Relaxed structures: R-3m Bi4Se3(0001) on I-42d CdSnAs2(110)

10 cells of Bi4Se3(0001) on 3 of CdSnAs2(110), with [10-10] along [1-11]; the film is strained by +0.4% and −2.0% in the plane and +1.7% along its normal. The learned potential PET-MAD placed the film on the substrate, for up to three pairs of terminations. DFT then relaxed up to 6 Å on each side of the interface, with the rest of the substrate held and the rest of the film rigid, and the same atoms of each slab alone.

The interface (66 As, 40 Bi, 33 Cd, 30 Se and 33 Sn atoms), relaxed in r2SCAN+rVV10:
202
Lattice="7.3937 0 0 0.4148 21.0547 0 0 0 50.4" pbc="T T F"
As 2.459 6.305 7.251
As 7.526 13.323 7.251
As 5.2 20.341 7.251
As 7.243 2.714 7.52
As 4.917 9.732 7.52
As 2.591 16.75 7.52
Sn 6.97 0.182 8.11
Cd 2.219 3.846 8.106
Sn 4.644 7.2 8.11
Cd 7.287 10.865 8.106
Sn 2.317 14.219 8.11
Cd 4.96 17.883 8.106
Cd 1.462 6.981 9.639
Cd 6.529 13.999 9.639
Cd 4.203 21.018 9.639
As 3.746 2.615 9.841
Sn 6.2 3.55 9.769
As 6.321 6.177 9.801
As 1.42 9.633 9.841
Sn 3.874 10.568 9.769
As 3.995 13.195 9.801
As 6.487 16.652 9.841
Sn 1.547 17.587 9.769
As 1.669 20.214 9.801
As 7.421 2.658 11.939
As 2.559 6.132 11.941
As 5.094 9.677 11.939
As 7.626 13.15 11.941
As 2.768 16.695 11.939
As 5.3 20.168 11.941
Cd 7.38 0.013 11.987
Sn 2.511 3.5 11.968
Cd 5.054 7.031 11.987
Sn 7.579 10.518 11.968
Cd 2.728 14.049 11.987
Sn 5.253 17.536 11.968
Sn 3.697 0 14.119
As 3.737 2.616 14.099
Cd 6.231 3.509 14.119
As 6.294 6.157 14.138
Sn 1.371 7.018 14.119
As 1.411 9.634 14.099
Cd 3.904 10.527 14.119
As 3.967 13.175 14.138
Sn 6.438 14.037 14.119
As 6.478 16.652 14.099
Cd 1.578 17.546 14.119
As 1.641 20.193 14.138
Sn 0 0 16.283
As 7.434 2.616 16.302
Cd 2.534 3.509 16.283
As 2.597 6.157 16.263
Sn 5.067 7.018 16.283
As 5.108 9.634 16.302
Cd 0.207 10.527 16.283
As 0.271 13.175 16.263
Sn 2.741 14.037 16.283
As 2.782 16.652 16.302
Cd 5.275 17.546 16.283
As 5.338 20.193 16.263
Cd 3.697 0 18.447
Sn 6.231 3.509 18.447
As 6.271 6.125 18.427
Cd 1.371 7.018 18.447
Sn 3.904 10.527 18.447
As 3.945 13.143 18.427
Cd 6.438 14.037 18.447
Sn 1.578 17.546 18.447
As 1.618 20.162 18.427
As 3.76 2.648 18.466
As 1.434 9.666 18.466
As 6.501 16.684 18.466
Cd 0 0 20.611
As 0.063 2.648 20.591
Sn 2.534 3.509 20.611
As 2.574 6.125 20.63
Cd 5.067 7.018 20.611
As 5.131 9.666 20.591
Sn 0.207 10.527 20.611
As 7.642 13.143 20.63
Cd 2.741 14.037 20.611
As 2.804 16.684 20.591
Sn 5.275 17.546 20.611
As 5.315 20.162 20.63
Sn 3.697 0 22.775
As 3.737 2.616 22.756
Cd 6.231 3.509 22.775
As 6.294 6.157 22.794
Sn 1.371 7.018 22.775
As 1.411 9.634 22.756
Cd 3.904 10.527 22.775
As 3.967 13.175 22.794
Sn 6.438 14.037 22.775
As 6.478 16.652 22.756
Cd 1.578 17.546 22.775
As 1.641 20.193 22.794
Sn 0.038 0.015 24.942
As 0.057 2.625 24.916
Cd 2.521 3.565 24.902
Sn 5.071 7.036 24.936
As 5.113 9.65 24.943
Cd 0.221 10.5 24.95
As 0.277 13.151 24.909
Sn 2.743 14.04 24.927
As 2.792 16.658 24.935
Cd 5.269 17.552 24.911
As 5.367 20.186 24.935
As 2.573 6.206 24.98
Sn 6.208 3.489 27.048
As 6.522 16.66 27.043
Cd 3.753 0.051 27.118
As 3.74 2.659 27.051
As 6.258 6.118 27.078
As 1.463 9.602 27.131
Sn 3.924 10.533 27.102
As 3.979 13.158 27.063
Cd 6.526 14.002 27.133
Sn 1.58 17.543 27.072
As 1.676 20.173 27.103
Cd 1.375 6.936 27.289
Cd 7.069 0.243 28.882
Cd 2.302 13.993 28.891
Cd 4.825 7.174 29.009
Sn 7.463 10.715 29.026
As 2.927 16.603 29.122
As 7.374 2.842 29.26
Sn 2.653 3.349 29.342
Sn 5.479 17.532 29.284
As 5.011 9.8 29.364
As 2.527 6.009 29.511
As 7.305 13.221 29.544
As 5.221 20.155 29.519
Bi 1.874 18.173 31.198
Bi 1.905 0.93 31.316
Bi 5.288 3.161 31.645
Bi 5.556 15.632 31.655
Bi 1.669 9.688 31.801
Bi 1.637 5.288 32.072
Bi 5.447 7.397 32.064
Bi 5.396 11.836 32.106
Bi 2.021 13.847 32.18
Bi 5.681 20.098 32.322
Bi 0.618 16.285 33.263
Bi 4.081 17.741 33.254
Bi 0.363 2.471 33.376
Bi 3.833 1.306 33.586
Bi 4.117 9.586 33.63
Bi 4.215 5.207 33.686
Bi 0.558 7.608 33.681
Bi 0.544 11.725 33.731
Bi 0.95 20.419 33.721
Bi 4.327 13.841 34.102
Se 3.037 11.825 36.316
Se 6.435 1.25 36.399
Se 2.801 3.344 36.379
Se 6.578 5.453 36.355
Se 2.909 7.557 36.377
Se 6.639 9.668 36.362
Se 6.765 13.891 36.386
Se 3.047 16.005 36.386
Se 6.795 18.106 36.359
Se 3.134 20.19 36.362
Bi 1.536 1.261 37.908
Bi 5.275 3.366 37.908
Bi 1.619 5.472 37.908
Bi 5.358 7.577 37.908
Bi 1.702 9.683 37.908
Bi 5.441 11.788 37.908
Bi 1.785 13.893 37.908
Bi 5.524 15.999 37.908
Bi 1.868 18.105 37.908
Bi 5.607 20.21 37.908
Se 3.984 1.282 39.746
Se 0.329 3.387 39.746
Se 4.067 5.493 39.746
Se 0.411 7.598 39.746
Se 4.15 9.704 39.746
Se 0.494 11.809 39.746
Se 4.233 13.915 39.746
Se 0.577 16.02 39.746
Se 4.316 18.126 39.746
Se 0.66 20.231 39.746
Bi 6.434 1.304 41.659
Bi 2.778 3.409 41.659
Bi 6.517 5.515 41.659
Bi 2.861 7.62 41.659
Bi 6.6 9.726 41.659
Bi 2.944 11.831 41.659
Bi 6.683 13.936 41.659
Bi 3.027 16.042 41.659
Bi 6.766 18.147 41.659
Bi 3.11 20.253 41.659
Se 1.498 1.317 43.142
Se 5.236 3.423 43.142
Se 1.581 5.528 43.142
Se 5.319 7.634 43.142
Se 1.663 9.739 43.142
Se 5.402 11.845 43.142
Se 1.746 13.95 43.142
Se 5.485 16.055 43.142
Se 1.829 18.161 43.142
Se 5.568 20.267 43.142

The strained slab of R-3m Bi4Se3(0001) alone (40 Bi and 30 Se atoms), relaxed in r2SCAN+rVV10:
70
Lattice="7.3937 0 0 0.4148 21.0547 0 0 0 25.6" pbc="T T F"
Bi 1.581 1.188 7.262
Bi 5.319 3.293 7.263
Bi 1.664 5.399 7.263
Bi 5.402 7.504 7.262
Bi 1.746 9.61 7.262
Bi 5.485 11.716 7.262
Bi 1.829 13.822 7.262
Bi 5.568 15.928 7.262
Bi 1.913 18.033 7.262
Bi 5.651 20.138 7.262
Bi 4.037 1.203 8.99
Bi 0.381 3.308 8.99
Bi 4.12 5.414 8.99
Bi 0.464 7.519 8.989
Bi 4.202 9.625 8.989
Bi 0.547 11.731 8.989
Bi 4.285 13.837 8.989
Bi 0.63 15.942 8.989
Bi 4.368 18.048 8.989
Bi 0.713 20.153 8.989
Se 6.489 1.243 11.621
Se 2.834 3.348 11.621
Se 6.572 5.454 11.621
Se 2.917 7.559 11.621
Se 6.655 9.665 11.621
Se 2.999 11.77 11.621
Se 6.738 13.876 11.621
Se 3.083 15.981 11.621
Se 6.821 18.086 11.621
Se 3.166 20.192 11.621
Bi 1.553 1.256 13.155
Bi 5.292 3.361 13.155
Bi 1.636 5.467 13.155
Bi 5.375 7.572 13.155
Bi 1.719 9.678 13.155
Bi 5.458 11.783 13.155
Bi 1.802 13.889 13.155
Bi 5.541 15.994 13.155
Bi 1.885 18.1 13.155
Bi 5.624 20.205 13.155
Se 4.001 1.277 14.993
Se 0.345 3.383 14.993
Se 4.084 5.488 14.993
Se 0.428 7.593 14.993
Se 4.167 9.699 14.993
Se 0.511 11.804 14.993
Se 4.25 13.91 14.993
Se 0.594 16.015 14.993
Se 4.333 18.121 14.993
Se 0.677 20.226 14.993
Bi 6.451 1.299 16.906
Bi 2.796 3.404 16.906
Bi 6.534 5.51 16.906
Bi 2.878 7.615 16.906
Bi 6.617 9.721 16.906
Bi 2.961 11.826 16.906
Bi 6.7 13.931 16.906
Bi 3.044 16.037 16.906
Bi 6.783 18.142 16.906
Bi 3.127 20.248 16.906
Se 1.514 1.312 18.389
Se 5.253 3.418 18.389
Se 1.597 5.523 18.389
Se 5.336 7.629 18.389
Se 1.68 9.734 18.389
Se 5.419 11.84 18.389
Se 1.763 13.945 18.389
Se 5.502 16.051 18.389
Se 1.846 18.156 18.389
Se 5.585 20.262 18.389

The interface (66 As, 40 Bi, 33 Cd, 30 Se and 33 Sn atoms), relaxed in r2SCAN+rVV10:
202
Lattice="7.3937 0 0 0.4148 21.0547 0 0 0 50.4" pbc="T T F"
As 2.459 6.305 7.042
As 7.526 13.323 7.042
As 5.2 20.341 7.042
As 7.243 2.714 7.311
As 4.917 9.732 7.311
As 2.591 16.75 7.311
Sn 6.97 0.182 7.901
Cd 2.219 3.846 7.897
Sn 4.644 7.2 7.901
Cd 7.287 10.865 7.897
Sn 2.317 14.219 7.901
Cd 4.96 17.883 7.897
Cd 1.462 6.981 9.43
Cd 6.529 13.999 9.43
Cd 4.203 21.018 9.43
As 3.746 2.615 9.632
Sn 6.2 3.55 9.56
As 6.321 6.177 9.592
As 1.42 9.633 9.632
Sn 3.874 10.568 9.56
As 3.995 13.195 9.592
As 6.487 16.652 9.632
Sn 1.547 17.587 9.56
As 1.669 20.214 9.592
As 7.421 2.658 11.73
As 2.559 6.132 11.732
As 5.094 9.677 11.73
As 7.626 13.15 11.732
As 2.768 16.695 11.73
As 5.3 20.168 11.732
Cd 7.38 0.013 11.778
Sn 2.511 3.5 11.759
Cd 5.054 7.031 11.778
Sn 7.579 10.518 11.759
Cd 2.728 14.049 11.778
Sn 5.253 17.536 11.759
Sn 3.697 0 13.91
As 3.737 2.616 13.89
Cd 6.231 3.509 13.91
As 6.294 6.157 13.929
Sn 1.371 7.018 13.91
As 1.411 9.634 13.89
Cd 3.904 10.527 13.91
As 3.967 13.175 13.929
Sn 6.438 14.037 13.91
As 6.478 16.652 13.89
Cd 1.578 17.546 13.91
As 1.641 20.193 13.929
Sn 0 0 16.074
As 7.434 2.616 16.093
Cd 2.534 3.509 16.074
As 2.597 6.157 16.054
Sn 5.067 7.018 16.074
As 5.108 9.634 16.093
Cd 0.207 10.527 16.074
As 0.271 13.175 16.054
Sn 2.741 14.037 16.074
As 2.782 16.652 16.093
Cd 5.275 17.546 16.074
As 5.338 20.193 16.054
Cd 3.697 0 18.238
Sn 6.231 3.509 18.238
As 6.271 6.125 18.218
Cd 1.371 7.018 18.238
Sn 3.904 10.527 18.238
As 3.945 13.143 18.218
Cd 6.438 14.037 18.238
Sn 1.578 17.546 18.238
As 1.618 20.162 18.218
As 3.76 2.648 18.257
As 1.434 9.666 18.257
As 6.501 16.684 18.257
Cd 0 0 20.402
As 0.063 2.648 20.383
Sn 2.534 3.509 20.402
As 2.574 6.125 20.421
Cd 5.067 7.018 20.402
As 5.131 9.666 20.383
Sn 0.207 10.527 20.402
As 7.642 13.143 20.421
Cd 2.741 14.037 20.402
As 2.804 16.684 20.383
Sn 5.275 17.546 20.402
As 5.315 20.162 20.421
As 3.737 2.616 22.547
As 1.411 9.634 22.547
As 6.478 16.652 22.547
Sn 3.697 0 22.566
Cd 6.231 3.509 22.566
As 6.294 6.157 22.585
Sn 1.371 7.018 22.566
Cd 3.904 10.527 22.566
As 3.967 13.175 22.585
Sn 6.438 14.037 22.566
Cd 1.578 17.546 22.566
As 1.641 20.193 22.585
Sn 0.006 0.015 24.717
Cd 2.502 3.507 24.701
As 2.588 6.162 24.725
Sn 5.07 7.019 24.718
As 5.083 9.637 24.733
Cd 7.572 10.537 24.699
As 0.265 13.193 24.735
Sn 2.746 14.058 24.708
As 2.765 16.675 24.744
Cd 5.27 17.533 24.723
As 5.339 20.19 24.725
As 7.398 2.635 24.758
As 3.98 13.155 26.826
As 3.744 2.519 26.858
Sn 6.175 3.505 26.919
As 6.265 6.132 26.87
As 1.405 9.559 26.873
Sn 3.847 10.537 26.863
As 6.506 16.604 26.915
Sn 1.558 17.572 26.899
As 1.637 20.189 26.859
Cd 1.426 6.879 27.023
Cd 4.203 20.912 27.038
Cd 6.524 13.929 27.052
Sn 2.233 3.775 28.536
Sn 7.303 10.848 28.542
Cd 7.003 0.177 28.65
Cd 2.399 14.236 28.614
Sn 5.005 17.887 28.595
Cd 4.654 7.213 28.651
As 4.954 9.842 29.126
As 2.682 16.84 29.148
As 7.297 2.783 29.171
As 2.386 6.138 29.392
As 7.53 13.203 29.417
As 5.133 20.257 29.451
Se 5.629 5.289 32.146
Se 5.856 17.798 32.139
Se 2.191 19.989 32.106
Se 5.545 1.076 32.164
Se 1.928 3.147 32.16
Se 1.962 7.438 32.248
Se 2.046 11.535 32.199
Se 5.695 13.65 32.2
Se 2.081 15.694 32.223
Se 5.726 9.431 32.264
Bi 6.815 3.149 33.644
Bi 3.375 17.856 33.635
Bi 7.161 19.973 33.628
Bi 3.075 1.013 33.651
Bi 3.196 5.256 33.663
Bi 6.902 7.342 33.74
Bi 3.222 9.473 33.749
Bi 6.973 11.563 33.7
Bi 3.297 13.638 33.735
Bi 7.003 15.731 33.7
Se 0.599 0.981 35.53
Se 4.37 3.106 35.541
Se 0.943 17.856 35.549
Se 0.728 5.191 35.599
Se 4.441 7.293 35.603
Se 0.784 9.438 35.601
Se 4.55 11.54 35.634
Se 0.832 13.618 35.624
Se 4.57 15.764 35.58
Se 4.675 19.928 35.55
Bi 5.543 0.987 37.45
Bi 1.887 3.092 37.45
Bi 5.626 5.197 37.45
Bi 1.97 7.303 37.45
Bi 5.709 9.408 37.45
Bi 2.053 11.514 37.45
Bi 5.792 13.619 37.45
Bi 2.136 15.725 37.45
Bi 5.875 17.83 37.45
Bi 2.219 19.936 37.45
Se 3.093 0.965 38.968
Se 6.832 3.071 38.968
Se 3.176 5.176 38.968
Se 6.915 7.282 38.968
Se 3.259 9.387 38.968
Se 6.997 11.492 38.968
Se 3.342 13.598 38.968
Se 7.08 15.703 38.968
Se 3.425 17.809 38.968
Se 7.163 19.914 38.968
Bi 0.65 0.932 41.624
Bi 4.389 3.038 41.624
Bi 0.733 5.143 41.624
Bi 4.472 7.249 41.624
Bi 0.816 9.354 41.624
Bi 4.555 11.46 41.624
Bi 0.899 13.565 41.624
Bi 4.638 15.671 41.624
Bi 0.982 17.776 41.624
Bi 4.721 19.882 41.624
Bi 5.593 0.913 43.39
Bi 1.938 3.019 43.39
Bi 5.676 5.124 43.39
Bi 2.021 7.23 43.39
Bi 5.759 9.335 43.39
Bi 2.104 11.441 43.39
Bi 5.842 13.546 43.39
Bi 2.187 15.652 43.39
Bi 5.925 17.757 43.39
Bi 2.27 19.863 43.39

The strained slab of R-3m Bi4Se3(0001) alone (40 Bi and 30 Se atoms), relaxed in r2SCAN+rVV10:
70
Lattice="7.3937 0 0 0.4148 21.0547 0 0 0 25.6" pbc="T T F"
Se 5.531 1.024 7.194
Se 1.876 3.129 7.194
Se 5.614 5.235 7.194
Se 1.959 7.34 7.194
Se 5.697 9.445 7.194
Se 2.042 11.551 7.194
Se 5.78 13.656 7.194
Se 2.125 15.762 7.194
Se 5.863 17.867 7.194
Se 2.208 19.973 7.194
Bi 3.071 1.018 8.684
Bi 6.81 3.123 8.684
Bi 3.154 5.229 8.684
Bi 6.892 7.334 8.684
Bi 3.237 9.44 8.684
Bi 6.975 11.545 8.684
Bi 3.32 13.65 8.684
Bi 7.058 15.756 8.684
Bi 3.403 17.861 8.684
Bi 7.141 19.967 8.684
Se 0.621 0.989 10.586
Se 4.359 3.094 10.586
Se 0.704 5.2 10.586
Se 4.442 7.305 10.586
Se 0.786 9.411 10.586
Se 4.525 11.516 10.586
Se 0.869 13.622 10.586
Se 4.608 15.727 10.586
Se 0.952 17.833 10.586
Se 4.691 19.938 10.586
Bi 5.551 0.976 12.448
Bi 1.896 3.082 12.448
Bi 5.634 5.187 12.448
Bi 1.979 7.293 12.448
Bi 5.717 9.398 12.448
Bi 2.062 11.504 12.448
Bi 5.8 13.609 12.448
Bi 2.145 15.714 12.448
Bi 5.883 17.82 12.448
Bi 2.228 19.925 12.448
Se 3.102 0.955 13.966
Se 6.84 3.06 13.966
Se 3.184 5.166 13.966
Se 6.923 7.271 13.966
Se 3.268 9.377 13.966
Se 7.006 11.482 13.966
Se 3.35 13.588 13.966
Se 7.089 15.693 13.966
Se 3.433 17.799 13.966
Se 7.172 19.904 13.966
Bi 0.659 0.922 16.621
Bi 4.397 3.027 16.621
Bi 0.742 5.133 16.621
Bi 4.48 7.238 16.621
Bi 0.825 9.344 16.621
Bi 4.563 11.449 16.621
Bi 0.908 13.555 16.621
Bi 4.646 15.66 16.621
Bi 0.991 17.766 16.621
Bi 4.729 19.871 16.621
Bi 5.602 0.903 18.388
Bi 1.946 3.009 18.388
Bi 5.685 5.114 18.388
Bi 2.029 7.219 18.388
Bi 5.768 9.325 18.388
Bi 2.112 11.43 18.388
Bi 5.851 13.536 18.388
Bi 2.195 15.641 18.388
Bi 5.934 17.747 18.388
Bi 2.278 19.852 18.388
